Relaxed point defects in SnCa3Se4 (Cmmm)

Each is one defect in a periodic cell, named by the atoms that it adds and removes. Nearby atoms may have rearranged, and its site needn't be the most stable one. Unless it was free, the lattice is the bulk crystal's, which may come from another functional.

Se in place of one Ca atom (Ca17Se25Sn6, charge -2), relaxed in r2SCAN+rVV10:
48
Lattice="-4.2157 5.9532 8.3953 -4.2157 -5.9532 8.3953 8.4314 0 8.3953" pbc="T T T"
Se 2.039 0.093 2.276
Sn 0.082 0.044 4.185
Ca -2.106 -2.901 6.274
Se 2.174 0.024 6.298
Ca -2.095 3.047 6.323
Se -2.2 0.039 6.404
Se -0.015 -3.129 8.378
Se -4.217 -2.916 8.399
Sn -0.033 -0.346 8.39
Ca -4.234 0.039 8.446
Ca 4.239 0.041 8.386
Se 0.232 2.467 8.625
Ca -2.009 3.111 10.383
Ca -2.107 -2.954 10.518
Ca 2.086 -2.986 10.476
Se -2.177 0.02 10.519
Se 2.265 -0.033 10.462
Se 6.305 0.041 10.488
Ca 2.21 2.996 10.576
Ca 0.017 -5.902 12.565
Se -0.022 -2.961 12.634
Se -4.218 -2.903 12.592
Se 4.201 -2.906 12.569
Ca 4.243 0.019 12.594
Sn -0.009 0.055 12.611
Se -4.163 2.993 12.554
Se 4.259 2.968 12.629
Se 0.03 3.067 12.604
Ca -4.214 0.043 12.702
Se -6.488 0.21 14.503
Se -1.958 0.091 14.57
Se 2.074 -5.906 14.697
Ca 2.108 -2.926 14.691
Se 2.176 0.041 14.693
Ca -2.087 3.002 14.675
Ca 2.12 3.011 14.702
Ca -2.208 -2.857 14.786
Se -4.701 -1.272 16.301
Sn -8.299 0.06 16.746
Se 0.03 -2.951 16.798
Sn -0.096 0.049 16.817
Se 0.013 3.036 16.791
Se 4.203 2.983 16.796
Se -2.173 0.009 18.846
Ca 2.127 -2.939 18.901
Se 2.161 0.044 18.923
Ca 2.129 3.022 18.895
Sn -0.07 0.077 20.901

Se in place of one Ca atom (Ca17Se25Sn6, charge -4), loosely relaxed in r2SCAN+rVV10:
48
Lattice="-4.2157 5.9532 8.3953 -4.2157 -5.9532 8.3953 8.4314 0 8.3953" pbc="T T T"
Se 1.877 0.219 2.653
Sn -0.083 0.102 4.366
Ca -2.096 -2.897 6.285
Se 2.244 -0.086 6.358
Se -2.322 0.066 6.456
Ca -1.966 3.206 6.465
Se 0.004 -3.202 8.352
Se -4.197 -2.876 8.418
Sn 0.073 -0.192 8.411
Ca 4.308 -0.005 8.421
Se 0.319 2.466 8.377
Ca -1.943 3.211 10.32
Ca 2.059 -3.042 10.409
Ca -2.081 -2.921 10.486
Se 2.245 -0.071 10.464
Se -2.169 0.074 10.515
Ca 2.148 2.945 10.469
Se 6.286 0.036 10.592
Se 4.173 -2.876 12.545
Se -4.169 3.029 12.545
Se 0.045 -2.984 12.597
Se -4.215 -2.83 12.624
Sn -0.07 0.016 12.628
Ca -4.234 0.094 12.583
Ca 4.209 0.05 12.629
Se 0.027 3.014 12.58
Se 4.247 2.99 12.609
Se -6.574 0.242 14.135
Se 2.047 -5.929 14.65
Se -2.093 -0.029 14.572
Ca -2.062 -3.02 14.686
Ca 2.162 -2.974 14.702
Se 2.123 0.023 14.686
Ca -2.136 2.924 14.69
Ca 2.144 3.018 14.683
Se 0.074 -3.007 16.789
Se -5.31 -0.826 16.777
Sn -7.75 -0.014 16.76
Sn -0.166 0.003 16.815
Se 4.145 2.944 16.809
Se 0.015 2.988 16.773
Ca 4.159 0.044 16.851
Se -2.326 -0.047 18.662
Se 2.087 0.03 18.847
Ca 2.144 -2.975 18.919
Ca 2.122 3.037 18.904
Sn -0.174 0.066 20.826
Ca -4.187 0.004 20.968

Se in place of one Ca atom (Ca17Se25Sn6, charge +1, atomic moments summing to 0.7 μB), relaxed in r2SCAN+rVV10:
48
Lattice="-4.2157 5.9532 8.3953 -4.2157 -5.9532 8.3953 8.4314 0 8.3953" pbc="T T T"
Sn 0.009 -0.006 4.139
Se -2.037 -0.006 6.232
Ca -2.115 -3.008 6.266
Se 2.117 -0.002 6.336
Se 6.282 -0.004 6.299
Ca -2.117 2.999 6.262
Se -4.202 -2.948 8.378
Se 0 -2.861 8.392
Sn 0.004 -0.002 8.393
Ca 4.212 -0.002 8.417
Se -4.199 2.94 8.378
Se 0.001 2.866 8.392
Se -2.114 -0.003 10.446
Ca -2.117 -2.984 10.489
Ca 2.119 -3.003 10.519
Se 2.04 0.001 10.55
Se 6.286 -0.001 10.511
Ca -2.117 2.977 10.489
Ca 2.119 3.001 10.518
Se -4.21 -2.963 12.592
Se -0.003 -2.996 12.587
Se 4.219 -2.96 12.591
Ca -4.221 -0.004 12.584
Sn -0.007 0 12.648
Ca 4.216 -0.003 12.589
Se -4.21 2.955 12.593
Se -0.004 2.992 12.586
Se 4.215 2.954 12.588
Ca 0.006 5.952 12.595
Se -6.446 -0.004 14.526
Ca -2.096 -2.976 14.689
Ca 2.105 -2.98 14.696
Se 2.148 -0.004 14.667
Ca -2.097 2.97 14.691
Ca 2.104 2.974 14.696
Se -2.288 -0.004 14.822
Se -0.011 -3.012 16.8
Se -4.217 -0.012 16.79
Sn -0.019 -0.004 16.848
Ca 4.22 -0.004 16.762
Se -0.013 3.008 16.8
Se -6.14 -0.004 18.749
Ca 2.113 -2.977 18.878
Se 2.152 -0.002 18.879
Ca 2.114 2.971 18.877
Se -1.984 -0.002 19.048
Sn 0.002 -0.003 20.983
Sn 0.021 -0.003 25.122

Se in place of one Ca atom (Ca17Se25Sn6, charge -1, atomic moments summing to 0.7 μB), loosely relaxed in r2SCAN+rVV10:
48
Lattice="-4.2157 5.9532 8.3953 -4.2157 -5.9532 8.3953 8.4314 0 8.3953" pbc="T T T"
Se 1.998 0.099 2.321
Sn 0.066 0.054 4.234
Ca -2.126 -2.954 6.278
Se 2.161 0.019 6.314
Se -2.207 -0.001 6.421
Ca -2.054 3.077 6.38
Sn -4.134 -5.92 8.435
Se -0.021 -3.073 8.377
Se -4.223 -2.93 8.412
Sn -0.043 -0.329 8.383
Ca 4.257 0.038 8.365
Se 0.072 2.471 8.447
Se -4.221 2.986 8.41
Ca -4.234 0.031 8.459
Se 2.267 -0.02 10.433
Ca -2.045 3.11 10.424
Ca -2.127 -2.955 10.543
Ca 2.108 -2.961 10.479
Se -2.158 0.017 10.518
Se 6.308 0.04 10.481
Ca 2.151 2.971 10.501
Ca -0.004 -5.906 12.579
Se -0.002 -2.965 12.616
Se -4.225 -2.898 12.626
Se 4.204 -2.931 12.573
Ca 4.245 0.031 12.591
Sn 0 0.051 12.592
Se -4.181 2.981 12.578
Se 4.243 3.011 12.608
Se 0.034 3.063 12.566
Ca -4.191 0.036 12.688
Se -6.555 0.073 14.421
Se -1.93 0.093 14.555
Se 2.108 -5.91 14.659
Ca -2.154 -2.861 14.745
Ca 2.112 -2.93 14.694
Se 2.186 0.042 14.699
Ca -2.069 3.001 14.658
Ca 2.131 3.014 14.687
Se -4.587 -1.084 16.47
Sn -0.023 0.055 16.747
Se 0.016 -2.954 16.789
Se 0.023 3.032 16.779
Ca 2.12 -2.938 18.909
Se -2.087 0.011 18.936
Se 2.138 0.04 18.938
Ca 2.131 3.017 18.896
Sn -0.072 0.055 20.885

Se in place of one Ca atom (Ca17Se25Sn6, charge -3, atomic moments summing to 0.7 μB), loosely relaxed in r2SCAN+rVV10:
48
Lattice="-4.2157 5.9532 8.3953 -4.2157 -5.9532 8.3953 8.4314 0 8.3953" pbc="T T T"
Se 1.952 0.19 2.57
Sn -0.048 0.087 4.302
Ca -2.127 -2.884 6.266
Se 2.219 -0.04 6.353
Se -2.284 0.07 6.431
Ca -2.033 3.157 6.39
Se -0.041 -3.151 8.368
Se -4.2 -2.906 8.416
Sn 0.019 -0.253 8.413
Ca 4.304 0.004 8.414
Se 0.176 2.472 8.433
Ca 2.059 -3.02 10.435
Ca -1.984 3.187 10.371
Ca -2.109 -2.918 10.519
Se 2.232 -0.052 10.452
Se -2.16 0.065 10.506
Ca 2.134 2.964 10.487
Se 6.313 0.036 10.554
Se 4.165 -2.877 12.545
Ca 0.053 -5.934 12.606
Se 0.017 -2.974 12.62
Se -4.225 -2.846 12.627
Sn -0.049 0.019 12.644
Ca 4.22 0.045 12.6
Ca -4.22 0.087 12.599
Se -4.174 3.027 12.55
Se 0.016 3.027 12.591
Se 4.235 2.985 12.602
Se -6.556 0.258 14.188
Se -2.076 0.001 14.588
Se 2.088 -5.927 14.682
Ca -2.104 -2.978 14.717
Ca 2.148 -2.969 14.709
Se 2.141 0.029 14.689
Ca -2.129 2.953 14.688
Ca 2.132 3.019 14.686
Se -5.111 -0.944 16.658
Sn -7.751 -0.081 16.746
Se 0.038 -2.994 16.791
Sn -0.143 0.015 16.821
Ca 4.177 0.028 16.843
Se 0.003 3 16.776
Se 4.162 2.957 16.806
Se -2.298 -0.025 18.715
Ca 2.133 -2.967 18.903
Se 2.116 0.038 18.861
Ca 2.114 3.035 18.901
Sn -0.168 0.074 20.833

Se in place of one Sn atom (Ca18Se25Sn5, charge +2), relaxed in r2SCAN+rVV10:
48
Lattice="-4.2157 5.9532 8.3953 -4.2157 -5.9532 8.3953 8.4314 0 8.3953" pbc="T T T"
Se 0.009 0.005 0.019
Sn -0.007 0.004 4.229
Ca -2.099 -2.968 6.284
Se -2.181 0.003 6.298
Se 2.168 0.002 6.251
Ca -2.096 2.972 6.282
Se 6.47 0.003 6.449
Se -0.017 -2.997 8.398
Sn 0.029 0.002 8.394
Ca 4.2 0.002 8.379
Se -0.015 3 8.394
Se 6.463 0.001 10.297
Ca -2.102 -2.959 10.5
Ca 2.113 -2.972 10.476
Se -2.167 0.005 10.467
Se 2.17 0.002 10.488
Ca -2.102 2.964 10.498
Ca 2.109 2.975 10.476
Se 0.001 -3.027 12.588
Se -4.228 -2.942 12.591
Se 4.227 -2.939 12.577
Ca -4.207 0.002 12.581
Sn -0.001 0.003 12.589
Ca 4.193 0 12.6
Se -4.231 2.946 12.593
Se 4.225 2.943 12.579
Se -0.009 3.031 12.58
Ca -2.115 -2.971 14.694
Ca 2.101 -2.964 14.675
Se -2.167 0.001 14.679
Se 2.166 0 14.712
Ca -2.115 2.975 14.694
Ca 2.096 2.967 14.671
Se -6.458 0.001 14.864
Se 4.213 -3.214 16.785
Se 0.01 -2.997 16.776
Ca -4.201 0.001 16.783
Sn -0.029 0.003 16.785
Ca 4.216 0.003 16.786
Se 0.013 3.001 16.773
Se 4.216 3.217 16.785
Se -6.493 0 18.696
Ca 2.094 -2.962 18.888
Se -2.18 0.002 18.916
Se 2.182 0.001 18.87
Ca 2.092 2.966 18.888
Ca -4.184 0.001 21.014
Sn -0.002 0.003 20.961

Se in place of one Sn atom (Ca18Se25Sn5, charge +1, atomic moments summing to 0.7 μB), loosely relaxed in r2SCAN+rVV10:
48
Lattice="-4.2157 5.9532 8.3953 -4.2157 -5.9532 8.3953 8.4314 0 8.3953" pbc="T T T"
Se 0.033 0.004 0.048
Sn -0.018 0.002 4.225
Se -2.139 0.002 6.249
Ca -2.133 -2.956 6.308
Se 2.177 0.002 6.264
Ca -2.13 2.961 6.307
Se 6.454 0.003 6.461
Se -0.01 -2.999 8.396
Sn 0.012 0.003 8.397
Ca 4.218 0.001 8.385
Se -0.008 3.001 8.393
Se 6.481 0.002 10.299
Ca 2.11 -2.973 10.479
Ca -2.137 -2.945 10.473
Se -2.145 0.002 10.501
Se 2.174 0.002 10.483
Ca -2.135 2.949 10.472
Ca 2.106 2.977 10.479
Se -0.005 -3.033 12.582
Se -4.238 -2.94 12.606
Se 4.232 -2.936 12.561
Ca -4.217 0.001 12.589
Sn 0 0.003 12.588
Ca 4.201 0.001 12.59
Se -4.238 2.944 12.609
Se 4.232 2.939 12.563
Se -0.012 3.038 12.576
Ca 0.062 -5.952 12.651
Ca -2.113 -2.973 14.689
Ca 2.13 -2.955 14.697
Se -2.168 0.002 14.681
Se 2.142 0.003 14.675
Ca -2.112 2.977 14.689
Ca 2.126 2.959 14.695
Se -6.472 0.002 14.866
Se 0.002 -2.998 16.777
Se 4.213 -2.878 16.782
Ca -4.213 0 16.772
Sn -0.008 0.003 16.785
Ca 4.213 0 16.785
Se 4.214 2.882 16.781
Se 0.003 3.002 16.774
Se -6.499 0.001 18.658
Ca 2.126 -2.948 18.861
Se -2.195 0.002 18.901
Se 2.142 0.002 18.915
Ca 2.124 2.953 18.861
Sn 0.001 0.004 20.976

Ca in place of one Se atom (Ca19Se23Sn6, charge +2), loosely relaxed in r2SCAN+rVV10:
48
Lattice="-4.2157 5.9532 8.3953 -4.2157 -5.9532 8.3953 8.4314 0 8.3953" pbc="T T T"
Sn 0.08 -0.407 4.649
Ca -2.008 2.866 6.187
Se -2.085 -0.099 6.329
Ca -2.125 -3.075 6.366
Se 2.171 -0.053 6.384
Se 0.056 -3.036 8.387
Ca 4.29 -0.028 8.443
Se 0.012 2.992 8.366
Se -4.129 -2.948 8.509
Sn 0.095 0.1 8.513
Ca -3.696 -4.996 10.488
Ca 2.17 -3.003 10.501
Ca -1.787 -2.46 10.495
Se 2.181 -0.012 10.513
Se 6.292 -0.004 10.519
Se -2.188 0.286 10.49
Ca 2.129 2.963 10.481
Ca -2.084 3.141 10.473
Se -4.094 -2.941 12.473
Se 0.066 -3.028 12.608
Se 4.256 -2.986 12.625
Ca -4.179 -0.036 12.571
Ca 4.254 -0.03 12.589
Se 4.225 2.929 12.601
Se -0.012 3.005 12.567
Sn 0.072 0.062 12.662
Se -4.212 2.894 12.674
Se -6.264 -0.118 14.6
Ca 2.088 2.919 14.636
Se 2.07 5.894 14.632
Ca -2.066 -2.988 14.667
Ca 2.16 -3.011 14.72
Se -2.147 -0.035 14.699
Se 2.171 -0.038 14.682
Ca -2.031 2.902 14.746
Sn 4.332 5.521 16.328
Se 4.245 2.873 16.694
Se 0.009 -3.033 16.761
Ca -4.233 -0.011 16.799
Sn 0.001 -0.021 16.772
Ca 4.206 -0.049 16.795
Se 0.059 2.974 16.799
Ca 2.007 -2.901 18.882
Se -2.174 -0.026 18.87
Se 2.159 0.036 18.878
Ca 2.117 2.989 18.904
Sn -0.021 0.002 20.848
Ca -4.257 -0.004 20.934

Ca in place of one Se atom (Ca19Se23Sn6, charge +4), loosely relaxed in r2SCAN+rVV10:
48
Lattice="-4.2157 5.9532 8.3953 -4.2157 -5.9532 8.3953 8.4314 0 8.3953" pbc="T T T"
Sn 0.014 -0.408 4.686
Ca -2.035 2.874 6.172
Se -2.06 -0.108 6.27
Se 2.164 -0.057 6.318
Ca -2.146 -3.088 6.364
Se -0.005 -3.087 8.413
Se -0.057 3.03 8.395
Se -4.147 -2.938 8.521
Ca 4.224 -0.024 8.464
Sn 0.113 0.091 8.528
Ca -3.934 -4.927 10.506
Ca 2.145 -3.011 10.498
Ca -1.83 -2.481 10.513
Se 2.134 -0.011 10.501
Se 6.192 0.013 10.529
Se -2.148 0.225 10.456
Ca -2.115 2.979 10.488
Ca 2.102 2.975 10.485
Se -4.123 -2.93 12.474
Ca -4.191 -0.027 12.542
Se 0.038 -3.088 12.604
Se 4.227 -2.985 12.637
Sn 0.097 0.038 12.643
Ca 4.2 -0.018 12.589
Se 4.18 2.943 12.623
Se -0.059 3.053 12.55
Se -4.222 2.912 12.657
Ca 0.222 5.93 12.776
Se -6.26 -0.117 14.624
Se -2.093 -0.035 14.6
Ca -2.085 -3 14.655
Ca 2.148 -2.981 14.748
Se 2.157 -0.042 14.707
Ca -2.052 2.911 14.744
Ca 2.072 2.889 14.663
Se 2.232 5.893 14.83
Sn 4.362 5.513 16.328
Ca -4.029 -0.021 16.63
Se -0.037 -3.027 16.743
Se 4.248 2.893 16.711
Sn 0.011 -0.004 16.753
Ca 4.204 -0.044 16.786
Se 0.03 2.976 16.788
Ca 1.902 -2.848 18.881
Se -2.219 -0.02 18.894
Se 2.152 0.071 18.867
Ca 2.069 3.019 18.901
Sn 0.019 0.028 20.813

Ca in place of one Se atom (Ca19Se23Sn6, charge -2), loosely relaxed in r2SCAN+rVV10:
48
Lattice="-4.2157 5.9532 8.3953 -4.2157 -5.9532 8.3953 8.4314 0 8.3953" pbc="T T T"
Ca 0.452 0.612 1.948
Sn 0.271 -0.459 4.831
Se 5.968 0.105 6.19
Ca -2.148 3.001 6.245
Ca -2.02 -2.858 6.313
Se 2.543 0.073 6.341
Se -2.544 0.111 6.406
Sn -0.001 -0.176 7.797
Se -0.015 3.034 8.305
Se 0.085 -3.01 8.42
Se -4.141 -2.974 8.52
Ca 4.303 0.012 8.542
Se -4.261 2.818 8.537
Ca 2.051 2.949 10.433
Ca 2.181 -2.979 10.547
Ca -1.877 -2.622 10.479
Se 2.142 -0.016 10.507
Se -2.113 0.148 10.469
Ca -2.058 3.028 10.461
Se 6.196 -0.019 10.635
Ca -0.158 -5.891 12.346
Se -4.117 -3.031 12.484
Ca -4.072 -0.082 12.534
Se 4.152 2.885 12.516
Se 0.054 -2.927 12.606
Ca 4.121 -0.043 12.627
Sn 0.068 0.058 12.595
Se -4.143 2.814 12.567
Se 0.013 3.046 12.585
Se 4.232 -2.969 12.685
Se -5.897 0.156 14.616
Ca -2.073 -2.954 14.677
Ca 2.14 -2.978 14.748
Se -2.079 0.004 14.722
Se 2.083 0.016 14.737
Ca -2.033 2.97 14.721
Ca 2.15 3.051 14.703
Sn 4.348 5.405 15.904
Se 0.004 -2.975 16.807
Ca -4.199 0.002 16.845
Se 0.044 3.007 16.82
Ca 4.095 -0.058 16.91
Sn 0 -0.003 16.881
Ca 2.053 -2.944 18.92
Se -2.136 -0.009 18.888
Se 2.108 -0.026 18.983
Ca 2.079 2.96 18.99
Sn -0.044 -0.239 21.34

Ca in place of one Se atom (Ca19Se23Sn6, charge -4), loosely relaxed in r2SCAN+rVV10:
48
Lattice="-4.2157 5.9532 8.3953 -4.2157 -5.9532 8.3953 8.4314 0 8.3953" pbc="T T T"
Ca 0.466 0.656 2.074
Sn 0.51 -0.198 4.973
Se 6.016 0.08 6.178
Ca -1.943 2.771 6.187
Ca -1.924 -2.834 6.27
Se -2.625 -0.029 6.365
Se 2.722 0.084 6.45
Sn -0.109 0.033 7.639
Sn -3.86 5.344 7.698
Se -0.029 3.151 8.406
Se 0.129 -3.112 8.459
Se -4.133 -3.036 8.482
Ca 4.371 0.002 8.613
Ca -1.847 -2.534 10.398
Ca 2.165 -2.99 10.534
Se 2.14 -0.018 10.504
Se -2.14 0.204 10.458
Ca 2.048 2.939 10.46
Ca -2.124 3.076 10.468
Se 6.24 -0.018 10.693
Se -4.134 -2.848 12.33
Ca -0.156 -5.906 12.381
Se -4.259 2.777 12.434
Ca -4.113 -0.011 12.465
Se -0.002 -2.943 12.594
Ca 4.073 -0.084 12.606
Sn -0.024 0.055 12.608
Se 4.165 2.844 12.551
Se -0.02 3.042 12.593
Se 4.205 -2.987 12.663
Se -5.837 0.18 14.639
Ca -2.207 -3.07 14.655
Ca 2.123 -3 14.715
Se -2.106 -0.007 14.665
Se 2.043 -0.004 14.731
Ca 2.125 3.043 14.715
Ca -2.179 3.106 14.669
Se -0.01 -2.976 16.795
Se 4.154 2.731 16.85
Se 0.027 3.004 16.802
Ca 4.079 -0.121 16.904
Ca -4.171 0.028 16.884
Sn -0.057 -0.009 16.877
Ca 2.025 -2.933 18.883
Se -2.126 -0.029 18.934
Se 2.05 -0.047 18.895
Ca 2.052 2.924 18.958
Sn 0.014 -0.309 21.575

Ca in place of one Se atom (Ca19Se23Sn6, charge +3, atomic moments summing to 0.2 μB), loosely relaxed in r2SCAN+rVV10:
48
Lattice="-4.2157 5.9532 8.3953 -4.2157 -5.9532 8.3953 8.4314 0 8.3953" pbc="T T T"
Sn 0.023 -0.389 4.695
Ca -2.014 2.88 6.186
Se -2.074 -0.1 6.304
Ca -2.125 -3.081 6.367
Se 2.172 -0.055 6.351
Se 0.041 -3.05 8.399
Se -0.001 3.006 8.376
Se -4.123 -2.947 8.518
Ca 4.258 -0.029 8.455
Sn 0.108 0.095 8.53
Ca -3.767 -5.007 10.487
Ca 2.169 -3.006 10.501
Ca -1.802 -2.477 10.506
Se 2.162 -0.012 10.512
Se 6.259 0.002 10.517
Se -2.164 0.259 10.474
Ca 2.129 2.967 10.484
Ca -2.076 3.076 10.479
Se -4.094 -2.951 12.466
Se 0.068 -3.05 12.611
Se 4.253 -2.987 12.631
Ca -4.18 -0.035 12.562
Ca 4.236 -0.026 12.583
Se 4.218 2.934 12.609
Se -0.017 3.017 12.564
Sn 0.084 0.051 12.656
Se -4.204 2.911 12.664
Se -6.263 -0.112 14.622
Ca 2.085 2.895 14.645
Ca -2.065 -2.994 14.663
Ca 2.161 -2.994 14.729
Se -2.125 -0.035 14.667
Se 2.174 -0.043 14.692
Ca -2.032 2.908 14.746
Se 2.129 5.887 14.694
Sn 4.263 5.552 16.274
Ca -4.141 -0.013 16.739
Se 4.256 2.904 16.704
Se 0.002 -3.032 16.755
Sn 0.011 -0.016 16.758
Ca 4.209 -0.04 16.792
Se 0.053 2.973 16.794
Ca 1.984 -2.888 18.882
Se -2.17 -0.023 18.88
Se 2.165 0.047 18.874
Ca 2.102 3.001 18.901
Sn 0.015 0.011 20.816
Ca -4.169 -0.014 20.999

Ca in place of one Se atom (Ca19Se23Sn6, charge +1, atomic moments summing to 0.6 μB), relaxed in r2SCAN+rVV10:
48
Lattice="-4.2157 5.9532 8.3953 -4.2157 -5.9532 8.3953 8.4314 0 8.3953" pbc="T T T"
Ca 4.133 0.007 4.153
Sn 0.349 -0.475 4.626
Ca -2.012 2.817 6.169
Ca -2.122 -3.001 6.347
Se -2.217 -0.064 6.387
Se 2.255 -0.061 6.452
Sn -3.871 5.49 7.948
Se -4.179 2.854 8.325
Se 0.052 -3.03 8.377
Sn 0.006 0.094 8.448
Se 0.005 2.997 8.358
Se -4.135 -2.954 8.513
Ca 4.35 -0.022 8.46
Ca -3.761 -5.015 10.485
Ca 2.158 -2.99 10.502
Ca -1.819 -2.48 10.474
Se 2.164 -0.004 10.505
Se -2.149 0.262 10.462
Ca 2.112 2.965 10.481
Ca -2.116 3.139 10.473
Se 6.271 -0.003 10.566
Se -4.078 -2.959 12.468
Ca -4.122 -0.065 12.534
Se 0.049 -3.005 12.592
Se 4.242 -2.979 12.624
Ca 4.236 -0.015 12.625
Sn 0.078 0.062 12.631
Se 4.207 2.946 12.599
Se -0.017 3.001 12.564
Se -4.179 2.832 12.666
Se -6.195 -0.112 14.515
Se 1.972 5.942 14.566
Ca -2.064 -2.987 14.67
Ca 2.149 -3.035 14.72
Se -2.14 -0.045 14.711
Se 2.123 -0.018 14.696
Ca 2.095 2.997 14.655
Ca -2.006 2.87 14.764
Se 0.003 -3.018 16.773
Ca -4.268 -0.007 16.759
Sn -0.006 -0.02 16.781
Ca 4.184 -0.049 16.806
Se 0.06 2.972 16.816
Ca 2.005 -2.898 18.894
Se -2.216 -0.017 18.859
Se 2.151 0.041 18.904
Ca 2.121 3.003 18.916
Sn -0.107 0.005 20.907

Ca in place of one Se atom (Ca19Se23Sn6, charge -1, atomic moments summing to 0.4 μB), loosely relaxed in r2SCAN+rVV10:
48
Lattice="-4.2157 5.9532 8.3953 -4.2157 -5.9532 8.3953 8.4314 0 8.3953" pbc="T T T"
Sn 0.394 -0.405 4.486
Se 5.879 0.091 6.157
Ca -2.099 2.945 6.226
Ca -2.061 -2.93 6.338
Se 2.276 -0.022 6.412
Se -2.339 0.038 6.458
Sn -0.047 0.057 8.277
Se 0.092 -2.93 8.392
Se -0.025 3.045 8.37
Se -4.152 -2.92 8.495
Ca 4.287 -0.004 8.521
Se -4.218 2.875 8.532
Ca -3.759 -5.306 10.068
Ca -1.881 -2.621 10.484
Se 2.145 -0.012 10.514
Se -2.088 0.17 10.45
Ca 2.072 2.965 10.468
Ca -2.095 3.052 10.546
Ca 2.173 -2.993 10.553
Se 6.227 -0.018 10.62
Ca -0.239 -5.908 12.395
Se -4.091 -3.046 12.455
Ca -4.067 -0.087 12.528
Se 4.175 2.871 12.529
Se 0.032 -2.952 12.608
Sn 0.077 0.055 12.638
Se 0.015 3.026 12.6
Se 4.229 -2.977 12.687
Ca 4.202 -0.054 12.668
Se -4.146 2.815 12.661
Se -5.906 0.049 14.623
Ca -2.086 -2.969 14.682
Ca 2.122 -2.994 14.741
Se -2.067 -0.022 14.717
Se 2.111 0.02 14.733
Ca 2.134 3.044 14.698
Ca -2.006 2.919 14.752
Sn 4.259 5.4 15.768
Se -0.012 -2.993 16.806
Ca -4.155 0.056 16.813
Se 0.056 2.991 16.843
Sn 0.011 -0.004 16.894
Ca 4.14 -0.016 16.871
Ca 2.059 -2.94 18.913
Se -2.183 -0.012 18.894
Se 2.143 -0.01 18.959
Ca 2.098 2.971 19.003
Sn -0.095 -0.24 21.232

Ca in place of one Se atom (Ca19Se23Sn6, charge -3, atomic moments summing to 0.5 μB), relaxed in r2SCAN+rVV10:
48
Lattice="-4.2157 5.9532 8.3953 -4.2157 -5.9532 8.3953 8.4314 0 8.3953" pbc="T T T"
Ca 0.452 0.651 2.056
Sn 0.637 -0.689 4.761
Se 5.938 0.095 6.143
Ca -2.092 2.931 6.242
Ca -2.023 -2.89 6.272
Se -2.483 0.051 6.359
Se 2.587 0.342 6.487
Sn 0.048 -0.21 7.658
Se -0.031 3.056 8.343
Se 0.093 -3.03 8.412
Se -4.138 -2.999 8.502
Ca 4.341 0.035 8.578
Se -2.103 0.159 10.443
Ca 2.038 2.956 10.442
Ca 2.161 -2.98 10.546
Ca -1.865 -2.588 10.457
Se 2.142 -0.006 10.514
Ca -2.114 3.024 10.507
Se 6.21 -0.008 10.649
Ca -0.257 -5.884 12.382
Se -4.124 -3.011 12.469
Ca -4.086 -0.117 12.481
Se -4.323 2.667 12.466
Se 0.043 -2.897 12.605
Ca 4.119 -0.054 12.627
Sn 0.039 0.074 12.569
Se 4.154 2.883 12.557
Se 0.027 3.044 12.589
Se 4.2 -2.971 12.677
Se -5.879 0.101 14.626
Ca 2.122 -2.98 14.736
Ca -2.102 -2.838 14.692
Se -2.105 0.049 14.695
Se 2.075 0.018 14.741
Ca -2.057 2.992 14.681
Ca 2.119 3.059 14.717
Sn 4.463 5.421 16.042
Se 0.019 -2.918 16.834
Se 0.013 3.048 16.806
Ca 4.134 -0.077 16.874
Ca -4.213 0.007 16.868
Sn -0.013 -0.003 16.913
Se 4.164 2.799 16.879
Ca 2.053 -2.931 18.923
Se -2.18 -0.009 18.918
Se 2.097 -0.035 18.908
Ca 2.023 2.949 18.945
Sn -0.085 -0.259 21.486

Sn in place of one Se atom (Ca18Se23Sn7, charge -2), loosely relaxed in r2SCAN+rVV10:
48
Lattice="-4.2157 5.9532 8.3953 -4.2157 -5.9532 8.3953 8.4314 0 8.3953" pbc="T T T"
Sn 0.185 0.002 4.02
Se 6.193 -0.003 6.198
Ca -2.121 -2.958 6.32
Se 2.165 0.002 6.321
Ca -2.122 2.958 6.32
Se -2.241 -0.001 6.417
Sn -0.03 -0.002 8.304
Se 0.033 -2.973 8.36
Ca 4.245 -0.001 8.376
Se 0.032 2.975 8.356
Sn -4.059 -5.949 8.542
Ca 2.096 -2.97 10.487
Ca -2.129 -2.914 10.49
Se -2.166 -0.002 10.511
Se 2.184 0.002 10.493
Se 6.219 -0.002 10.5
Ca -2.133 2.912 10.486
Ca 2.097 2.97 10.486
Se 0.027 -2.966 12.604
Se 4.205 -2.953 12.595
Se -4.245 -2.897 12.61
Ca -4.229 0 12.592
Sn 0.031 0.004 12.582
Ca 4.244 0 12.622
Se -4.245 2.898 12.61
Se 0.023 2.966 12.6
Se 4.205 2.954 12.596
Ca -2.108 -2.985 14.658
Ca 2.106 -2.998 14.697
Se -6.277 0.001 14.664
Se -2.126 0.001 14.667
Se 2.142 0.002 14.677
Ca -2.11 2.988 14.657
Ca 2.105 2.998 14.697
Ca -4.188 0.001 16.739
Se -0.01 -2.996 16.792
Se 4.176 -2.904 16.79
Sn 0 0.001 16.812
Ca 4.169 0.001 16.83
Se 4.174 2.904 16.79
Se -0.013 2.996 16.791
Ca 2.111 -2.998 18.9
Sn -6.29 0.002 18.863
Se -2.112 -0.001 18.853
Se 2.11 0.001 18.91
Ca 2.111 2.997 18.899
Ca -4.217 0.002 20.969
Sn -0.034 -0.001 21.053
